Relaxed structures from a DFT study of gaseous AsCl2; name: arsenic dichloride

They can include metastable forms and fragments. An ion may have rearranged or come apart. Learned potentials proposed many of the starting structures.

The neutral form of AsCl2 (1 As and 2 Cl atoms, doublet), relaxed in ωB97X-D3(BJ):
3
pbc="F F F"
As -0.388 0.517 -0.66
Cl -1.007 0.168 1.37
Cl 1.395 -0.685 -0.711

The cation of AsCl2 (1 As and 2 Cl atoms, charge +1, singlet), relaxed in ωB97X-D3(BJ):
3
pbc="F F F"
As -0.404 0.417 -0.634
Cl -0.973 0.198 1.332
Cl 1.376 -0.615 -0.698

The anion of AsCl2 (1 As and 2 Cl atoms, charge -1, singlet), relaxed in ωB97X-D3(BJ):
3
pbc="F F F"
As -0.461 0.586 -0.657
Cl -0.97 0.066 1.489
Cl 1.43 -0.652 -0.832
